Relaxed surfaces of Ti2TaB4Au2 (P21/m)

Miller indices refer to the conventional cell with roughly a = 5.3 Å, b = 3.0 Å, c = 13.1 Å, beta = 90.1°. A slab's termination, or an adsorbate's site, needn't be the most stable one. Unless it was free, the lattice is the bulk crystal's, which may come from another functional.

A (001) slab (4 Au, 8 B, 2 Ta and 4 Ti atoms), relaxed in r2SCAN:
18
Lattice="3.044 0 0 0 5.2728 0 0 0 25.6535" pbc="T T F"
Au 2.283 2.167 7.478
Au 0.761 4.869 7.474
Ti 0.761 1.33 9.634
Ta 2.283 3.946 9.632
B 2.283 0.445 11.194
B 2.283 2.194 11.216
B 0.761 3.072 11.229
B 0.761 4.836 11.23
Ti 0.761 1.317 12.824
Ti 2.283 3.956 12.829
B 2.283 0.437 14.423
B 2.283 2.201 14.424
B 0.761 3.079 14.437
B 0.761 4.828 14.459
Ta 0.761 1.327 16.021
Ti 2.283 3.943 16.019
Au 2.283 0.404 18.179
Au 0.761 3.105 18.176
